Relaxed structures from a DFT study of AlH3 adsorbed on Al-terminated θ-CuAl2(001)

They can include metastable forms and reference structures, such as a clean host or a free molecule. Learned potentials proposed many of the starting structures, and made any amorphous part.

A slab (Al65Cu24H3), relaxed in rev-vdW-DF2 with the first 48 atoms held:
92
Lattice="12.0884 0 0 0 12.0884 0 0 0 25" pbc="T T F"
Al 3.979 0.957 6
Al 10.023 0.957 6
Al 0.957 2.065 6
Al 7.001 2.065 6
Al 5.088 3.979 6
Al 11.132 3.979 6
Al 2.065 5.088 6
Al 8.11 5.088 6
Al 3.979 7.001 6
Al 10.023 7.001 6
Al 0.957 8.11 6
Al 7.001 8.11 6
Al 5.088 10.023 6
Al 11.132 10.023 6
Al 2.065 11.132 6
Al 8.11 11.132 6
Cu 0 0 7.218
Cu 6.044 0 7.218
Cu 3.022 3.022 7.218
Cu 9.066 3.022 7.218
Cu 0 6.044 7.218
Cu 6.044 6.044 7.218
Cu 3.022 9.066 7.218
Cu 9.066 9.066 7.218
Al 2.065 0.957 8.435
Al 8.11 0.957 8.435
Al 5.088 2.065 8.435
Al 11.132 2.065 8.435
Al 0.957 3.979 8.435
Al 7.001 3.979 8.435
Al 3.979 5.088 8.435
Al 10.023 5.088 8.435
Al 2.065 7.001 8.435
Al 8.11 7.001 8.435
Al 5.088 8.11 8.435
Al 11.132 8.11 8.435
Al 0.957 10.023 8.435
Al 7.001 10.023 8.435
Al 3.979 11.132 8.435
Al 10.023 11.132 8.435
Cu 0 0 9.653
Cu 6.044 0 9.653
Cu 3.022 3.022 9.653
Cu 9.066 3.022 9.653
Cu 0 6.044 9.653
Cu 6.044 6.044 9.653
Cu 3.022 9.066 9.653
Cu 9.066 9.066 9.653
Al 3.963 0.96 10.846
Al 10.01 0.966 10.82
Al 6.97 2.086 10.774
Al 11.144 3.964 10.787
Al 8.119 5.082 10.829
Al 3.972 6.973 10.789
Al 10.021 6.986 10.821
Al 0.967 8.119 10.83
Al 6.991 8.11 10.821
Al 5.083 10.003 10.822
Al 11.15 10.024 10.825
Al 2.075 11.147 10.778
Al 8.113 11.15 10.823
Al 0.956 2.072 10.856
Al 5.065 3.985 10.854
Al 2.084 5.072 10.867
Cu 12.065 0.029 12.135
Cu 3.005 3.008 12.135
Cu 9.03 3.028 12.113
Cu 6.091 6.033 12.117
Cu 0.026 6.085 12.124
Cu 3.022 9.06 12.119
Cu 9.072 9.075 12.13
Cu 6.013 12.043 12.116
Al 2.23 6.895 13.046
Al 3.83 11.211 13.048
Al 8.048 0.978 13.124
Al 11.133 2.149 13.071
Al 6.886 3.85 13.057
Al 10.062 5.066 13.13
Al 8.214 6.939 13.089
Al 5.07 8.065 13.137
Al 11.209 8.208 13.085
Al 6.928 9.929 13.083
Al 0.981 10.072 13.13
Al 9.928 11.218 13.081
Al 0.848 4.056 13.217
Al 1.947 0.974 13.295
Al 5.095 1.918 13.276
Al 4.2 5.09 13.371
Al 3.047 3.136 14.668
H 1.53 4.091 14.821
H 2.026 1.722 14.919
H 4.407 1.934 14.867

A slab (Al65Cu24H3), relaxed in rev-vdW-DF2 with the first 48 atoms held:
92
Lattice="12.0884 0 0 0 12.0884 0 0 0 25" pbc="T T F"
Al 3.979 0.957 6
Al 10.023 0.957 6
Al 0.957 2.065 6
Al 7.001 2.065 6
Al 5.088 3.979 6
Al 11.132 3.979 6
Al 2.065 5.088 6
Al 8.11 5.088 6
Al 3.979 7.001 6
Al 10.023 7.001 6
Al 0.957 8.11 6
Al 7.001 8.11 6
Al 5.088 10.023 6
Al 11.132 10.023 6
Al 2.065 11.132 6
Al 8.11 11.132 6
Cu 0 0 7.218
Cu 6.044 0 7.218
Cu 3.022 3.022 7.218
Cu 9.066 3.022 7.218
Cu 0 6.044 7.218
Cu 6.044 6.044 7.218
Cu 3.022 9.066 7.218
Cu 9.066 9.066 7.218
Al 2.065 0.957 8.435
Al 8.11 0.957 8.435
Al 5.088 2.065 8.435
Al 11.132 2.065 8.435
Al 0.957 3.979 8.435
Al 7.001 3.979 8.435
Al 3.979 5.088 8.435
Al 10.023 5.088 8.435
Al 2.065 7.001 8.435
Al 8.11 7.001 8.435
Al 5.088 8.11 8.435
Al 11.132 8.11 8.435
Al 0.957 10.023 8.435
Al 7.001 10.023 8.435
Al 3.979 11.132 8.435
Al 10.023 11.132 8.435
Cu 0 0 9.653
Cu 6.044 0 9.653
Cu 3.022 3.022 9.653
Cu 9.066 3.022 9.653
Cu 0 6.044 9.653
Cu 6.044 6.044 9.653
Cu 3.022 9.066 9.653
Cu 9.066 9.066 9.653
Al 3.968 0.967 10.824
Al 10.018 0.95 10.825
Al 0.944 2.087 10.783
Al 6.982 2.083 10.812
Al 5.088 3.986 10.82
Al 11.155 3.979 10.811
Al 8.13 5.099 10.796
Al 3.967 6.975 10.775
Al 10.024 6.99 10.828
Al 6.981 8.121 10.811
Al 5.093 10.017 10.826
Al 11.155 10.018 10.791
Al 8.116 11.146 10.817
Al 2.076 11.166 10.795
Al 2.053 5.101 10.886
Al 0.968 8.11 10.863
Cu 6.034 0.003 12.131
Cu 12.078 0.039 12.11
Cu 9.068 2.992 12.106
Cu 3.032 3.053 12.14
Cu 6.073 6.046 12.103
Cu 3.023 9.115 12.121
Cu 9.028 9.074 12.113
Cu 0.025 6.077 12.205
Al 11.23 2.183 13.05
Al 8.143 0.903 13.098
Al 2.039 0.998 13.117
Al 5.145 2.12 13.098
Al 7.006 3.969 13.104
Al 9.958 5.043 13.111
Al 3.985 5.164 13.076
Al 8.164 6.952 13.076
Al 5.072 8.083 13.116
Al 11.138 8.305 13.056
Al 6.912 9.96 13.087
Al 0.967 10.095 13.107
Al 10.005 11.147 13.105
Al 3.906 11.234 13.084
Al 2.228 7.098 13.199
Al 1.045 3.967 13.291
Al 0.172 6.165 14.692
H 1.591 7.165 14.839
H 1.126 4.688 14.891
H 11.353 6.308 15.993

A slab (Al65Cu24H3), relaxed in rev-vdW-DF2 with the first 48 atoms held:
92
Lattice="12.0884 0 0 0 12.0884 0 0 0 25" pbc="T T F"
Al 3.979 0.957 6
Al 10.023 0.957 6
Al 0.957 2.065 6
Al 7.001 2.065 6
Al 5.088 3.979 6
Al 11.132 3.979 6
Al 2.065 5.088 6
Al 8.11 5.088 6
Al 3.979 7.001 6
Al 10.023 7.001 6
Al 0.957 8.11 6
Al 7.001 8.11 6
Al 5.088 10.023 6
Al 11.132 10.023 6
Al 2.065 11.132 6
Al 8.11 11.132 6
Cu 0 0 7.218
Cu 6.044 0 7.218
Cu 3.022 3.022 7.218
Cu 9.066 3.022 7.218
Cu 0 6.044 7.218
Cu 6.044 6.044 7.218
Cu 3.022 9.066 7.218
Cu 9.066 9.066 7.218
Al 2.065 0.957 8.435
Al 8.11 0.957 8.435
Al 5.088 2.065 8.435
Al 11.132 2.065 8.435
Al 0.957 3.979 8.435
Al 7.001 3.979 8.435
Al 3.979 5.088 8.435
Al 10.023 5.088 8.435
Al 2.065 7.001 8.435
Al 8.11 7.001 8.435
Al 5.088 8.11 8.435
Al 11.132 8.11 8.435
Al 0.957 10.023 8.435
Al 7.001 10.023 8.435
Al 3.979 11.132 8.435
Al 10.023 11.132 8.435
Cu 0 0 9.653
Cu 6.044 0 9.653
Cu 3.022 3.022 9.653
Cu 9.066 3.022 9.653
Cu 0 6.044 9.653
Cu 6.044 6.044 9.653
Cu 3.022 9.066 9.653
Cu 9.066 9.066 9.653
Al 3.968 0.938 10.811
Al 9.997 0.944 10.829
Al 0.944 2.081 10.821
Al 6.977 2.095 10.77
Al 5.091 3.983 10.819
Al 11.138 3.976 10.828
Al 2.082 5.107 10.81
Al 8.118 5.115 10.816
Al 3.98 7.005 10.84
Al 10.004 7.01 10.819
Al 0.94 8.133 10.813
Al 6.99 8.133 10.801
Al 5.105 10.018 10.803
Al 11.131 10.027 10.822
Al 2.079 11.14 10.816
Al 8.107 11.14 10.879
Cu 0.019 0.023 12.117
Cu 6.064 0.005 12.124
Cu 3.017 3.021 12.121
Cu 9.069 3.046 12.133
Cu 6.038 6.074 12.134
Cu 12.081 6.062 12.119
Cu 3.026 9.064 12.125
Cu 9.045 9.103 12.125
Al 10.011 11.241 13.046
Al 2.141 0.896 13.09
Al 5.092 2.102 13.085
Al 11.182 2.124 13.101
Al 0.939 3.981 13.107
Al 6.952 3.983 13.085
Al 3.946 5.113 13.114
Al 9.969 5.174 13.096
Al 2.093 6.967 13.097
Al 8.112 7.034 13.127
Al 5.2 8.245 13.068
Al 11.141 8.156 13.107
Al 0.923 10 13.102
Al 3.998 11.125 13.125
Al 7.916 1.202 13.22
Al 7.049 10.103 13.304
H 7.803 1.059 14.982
H 7.41 10.594 14.992
Al 8.705 11.685 15.253
H 9.203 11.687 16.763
